Relaxed structures from a DFT study of Ti substituting for Co at the Σ11 (113)[1-10] symmetric tilt grain boundary in fluorite CoSi2

They can include metastable forms and reference structures, such as a clean host or a free molecule. Learned potentials proposed many of the starting structures, and made any amorphous part.

A bicrystal and its third vector (Co59Si120Ti), relaxed in r2SCAN:
180
Lattice="9.3966 6.233 0.0042 -5.638 6.233 0.0027 0.0024 0.0128 24.1859" pbc="T T T"
Si -1.752 3.025 0.034
Si 1.758 2.992 0.041
Si 3.632 9.226 0.04
Si 0.125 9.257 0.039
Si -3.77 4.72 1.102
Si 3.745 4.715 1.105
Si 0.014 4.779 1.131
Si 1.894 11.013 1.138
Si -1.888 6.441 1.387
Si 5.63 6.439 1.381
Si 0.011 0.151 1.487
Si 1.89 6.381 1.49
Co -1.87 4.107 2.029
Co 5.646 4.106 2.032
Co 1.873 4.041 2.055
Co 3.752 10.276 2.054
Si 1.883 1.762 2.3
Si -0.001 8.028 2.29
Si 3.764 7.995 2.29
Si 7.519 8.029 2.292
Si -0.009 3.487 3.288
Si 3.77 3.486 3.278
Si 1.871 9.717 3.291
Si 5.649 9.716 3.274
Co -0.001 1.208 3.485
Co -1.872 7.437 3.46
Co 1.879 7.44 3.481
Co 5.642 7.434 3.452
Si -1.877 5.197 4.054
Si 1.878 5.187 4.053
Si 5.64 5.195 4.057
Si 3.759 11.422 4.05
Si -3.749 6.879 4.741
Si 0 6.884 4.745
Si 3.766 6.874 4.726
Si 7.511 6.882 4.743
Co -3.757 4.621 5.244
Co 0.001 4.63 5.261
Co 3.759 4.625 5.256
Co 1.879 10.86 5.26
Si 5.639 8.549 5.543
Si -0.006 2.328 5.553
Si -1.876 8.555 5.552
Si 1.88 8.554 5.553
Si -1.878 4.056 6.439
Si 5.637 4.053 6.443
Si 3.761 10.283 6.432
Si 1.881 4.05 6.452
Co 1.879 1.754 6.744
Co 3.761 7.974 6.73
Co 0.005 7.989 6.755
Co 7.51 7.987 6.758
Si -3.763 5.734 7.239
Si 0.011 5.732 7.257
Si 3.75 5.728 7.258
Si 7.521 5.73 7.251
Si 0.004 1.179 7.929
Si -1.881 7.418 7.933
Si 1.884 7.416 7.963
Si 5.63 7.416 7.961
Co -1.872 5.187 8.503
Co 1.882 5.169 8.533
Co 5.628 5.17 8.512
Co 3.762 11.401 8.511
Si -1.908 2.9 8.717
Si 1.88 2.884 8.735
Si 0.017 9.112 8.729
Si 3.76 9.082 8.677
Si -3.679 4.612 9.685
Si -0.016 4.61 9.694
Si 3.769 4.563 9.704
Si 1.81 10.83 9.668
Co -0.021 2.306 9.947
Co -1.872 8.485 9.963
Co 1.919 8.533 10.017
Co 5.6 8.541 10.01
Si 0.018 0.077 10.496
Si 1.902 6.134 10.583
Si 5.647 6.143 10.578
Si -1.917 6.187 10.581
Co 3.752 10.267 10.772
Si 0.025 7.853 10.896
Si 7.487 7.881 10.906
Si 1.873 1.732 10.987
Si 3.765 7.773 10.954
Si -0.335 3.318 11.98
Si 4.101 3.275 11.985
Co -3.851 5.635 12.021
Co 3.847 5.623 12.033
Co -0.05 5.729 11.994
Co 7.602 5.717 12.04
Si 2.02 9.513 12.116
Si 5.499 9.479 12.12
Ti 1.877 3.831 12.958
Si 1.861 1.361 13.248
Si 3.788 7.746 13.22
Si -0.012 7.826 13.188
Si 7.526 7.812 13.194
Si -1.885 6.077 13.493
Si 5.681 6.087 13.523
Si 1.878 6.232 13.569
Si 3.73 12.351 13.589
Co 0.001 2.245 14.128
Co -1.895 8.434 14.123
Co 5.649 8.423 14.134
Co 1.887 8.453 14.123
Si -3.761 4.477 14.395
Si 3.85 4.494 14.435
Si 1.882 10.732 14.408
Si -0.074 4.504 14.466
Si 1.884 2.749 15.425
Si -1.892 2.789 15.385
Si 0.004 9.017 15.386
Si 3.769 9.02 15.39
Co 1.888 5.05 15.532
Co -1.897 5.081 15.573
Co 5.656 5.071 15.587
Co 3.761 11.298 15.586
Si -0.008 1.084 16.129
Si -1.865 7.318 16.143
Si 1.89 7.31 16.147
Si 5.642 7.315 16.155
Si 0.009 5.632 16.829
Si 7.526 5.63 16.848
Si -3.765 5.619 16.861
Si 3.759 5.621 16.851
Co 0.009 7.877 17.348
Co 1.882 1.642 17.353
Co 3.76 7.872 17.355
Co 7.524 7.883 17.351
Si 5.646 3.948 17.664
Si -1.886 3.954 17.658
Si 1.89 3.954 17.652
Si 3.768 10.175 17.663
Si 0.003 2.22 18.534
Si -1.872 8.444 18.546
Si 5.643 8.445 18.547
Si 1.883 8.454 18.541
Co 0.009 4.53 18.822
Co 1.888 10.76 18.844
Co -3.755 4.509 18.874
Co 3.762 4.511 18.865
Si 0.013 6.772 19.35
Si 7.531 6.771 19.348
Si -3.76 6.766 19.351
Si 3.761 6.769 19.351
Si -1.865 5.082 20.057
Si 1.879 5.082 20.06
Si 5.648 5.082 20.061
Si 3.759 11.315 20.065
Co 0.007 1.097 20.605
Co -1.873 7.317 20.608
Co 1.886 7.327 20.61
Co 5.648 7.315 20.61
Si 0 3.413 20.773
Si 3.771 3.374 20.842
Si 1.881 9.642 20.786
Si 5.65 9.604 20.846
Si 1.956 1.647 21.782
Si -0.073 7.902 21.801
Si 3.835 7.879 21.782
Si 7.444 7.903 21.803
Co 1.855 3.928 22.101
Co -1.845 3.982 22.111
Co 5.671 3.983 22.116
Co 3.736 10.161 22.106
Si 1.908 6.208 22.588
Si 3.789 12.442 22.587
Si -1.884 6.351 22.711
Si 5.633 6.35 22.711
Co 0.004 2.251 22.872
Co 1.882 8.483 22.878
Si 3.758 4.548 23.058
Si -3.757 4.55 23.055
Si 0.006 4.717 23.053
Si 1.886 10.95 23.061
Co -3.826 6.849 24.116
Co 3.689 6.845 24.111
Co 0.064 6.91 24.164
Co 7.584 6.911 24.163
